Relaxed structures from a DFT study of the reaction AlMe3 → AlMe2* + Me* (dissociative adsorption) on bare amorphous InGaZnO4

They can include metastable forms, forms that only their symmetry keeps from distorting, and reference structures, such as a clean host or a free molecule. Many lattices were held, and may come from another functional. Learned potentials proposed many of the starting structures, and made any amorphous part.

A slab (1 Al, 3 C, 12 Ga, 15 H, 12 In, 51 O and 12 Zn atoms), relaxed in r2SCAN+rVV10 with the first 49 atoms held:
106
Lattice="10.829 0 0 0.3179 10.7511 0 0 0 27.5" pbc="T T F"
H 6.159 1.301 6.038
H 9.985 6.903 6
O 6.706 1.677 6.732
H 1.832 8.44 6.737
O 10.09 6.826 6.95
O 8.868 9.608 7.05
H 6.772 5.285 7.134
O 2.513 8.651 7.381
H 3.297 10.146 7.561
Zn 3.717 7.121 7.902
Zn 6.086 3.032 8.03
O 6.423 4.947 7.963
O 2.601 5.678 8.016
In 7.698 0.346 8.124
Zn 0.766 6.134 8.088
Ga 9.493 8.29 8.071
O 3.888 10.652 8.162
O 5.386 7.717 8.442
O 4.489 2.702 9.114
O 0.259 7.92 9.051
O 1.716 3.176 9.243
Zn 1.709 9.127 9.236
Ga 4.83 9.322 9.173
O 7.258 2.042 9.269
In 2.622 1.39 9.402
H 9.552 5.044 9.396
O 10.501 5.272 9.447
O 8.415 7.617 9.45
O 6.345 10.305 9.376
In 3.377 4.463 9.578
In 6.727 6.307 9.645
O 9.246 10.39 9.787
O 0.994 0.127 9.881
O 3.435 8.628 10.243
In 5.629 1.426 10.6
O 8.09 4.944 10.619
O 4.987 5.459 10.582
Ga 10.218 0.599 10.681
O 9.913 2.411 10.734
Zn 8.079 2.971 10.749
In 10.23 7.105 10.838
In 7.68 9.351 10.783
In 0.573 3.853 10.89
O 3.678 0.929 11.12
O 2.184 5.177 11.183
Zn 4.381 7.154 11.381
O 6.286 7.765 11.385
O 6.467 2.804 11.964
Zn 2.419 8.978 11.968
O 0.583 8.459 11.936
O 6.715 0.157 11.964
O 10.427 5.552 12.208
Zn 5.712 4.569 12.291
O 1.495 2.469 12.379
Ga 8.681 5.032 12.435
O 8.769 8.296 12.391
O 10.014 0.322 12.538
Ga 2.885 1.262 12.805
O 3.215 7.349 12.954
Ga 10.225 9.302 13.051
In 2.357 5.411 13.239
O 7.154 5.722 13.187
Ga 7.082 7.583 13.184
O 8.984 3.404 13.252
O 2.791 10.253 13.337
In 6.331 1.197 13.645
In 10.65 2.107 13.616
O 4.261 4.605 13.58
O 5.755 8.782 13.723
O 4.297 1.699 13.917
Zn 3.907 8.578 14.352
O 1.188 4.711 14.8
O 6.484 2.914 14.912
Ga 4.65 3.329 14.852
O 10.571 9.573 14.878
O 1.358 1.56 14.974
Ga 8.236 3.34 14.993
Zn 1.739 10.464 15.009
O 7.78 7.816 15.093
O 9.337 1.885 15.33
O 7.313 10.732 15.299
Zn 8.862 0.077 15.387
Ga 6.455 9.115 15.414
O 8.843 4.897 15.718
O 2.295 8.772 15.774
Zn 0.589 8.066 15.924
Ga 10.702 5.034 16.121
O 4.878 8.846 16.247
In 1.933 3.04 16.327
O 3.871 3.457 16.442
Ga 8.349 6.615 16.389
O 10.275 6.814 16.529
H 3.302 0.881 16.868
Al 3.428 9.083 17.222
O 0.415 3.85 17.351
C 2.797 0.266 17.628
H 1.728 0.531 17.678
H 6.29 6.377 17.844
C 7.323 6.675 18.037
H 3.163 6.703 18.175
H 7.314 7.686 18.454
H 3.227 0.566 18.591
C 3.059 7.719 18.576
H 7.758 6 18.775
H 2.049 7.791 18.999
H 3.746 7.786 19.428
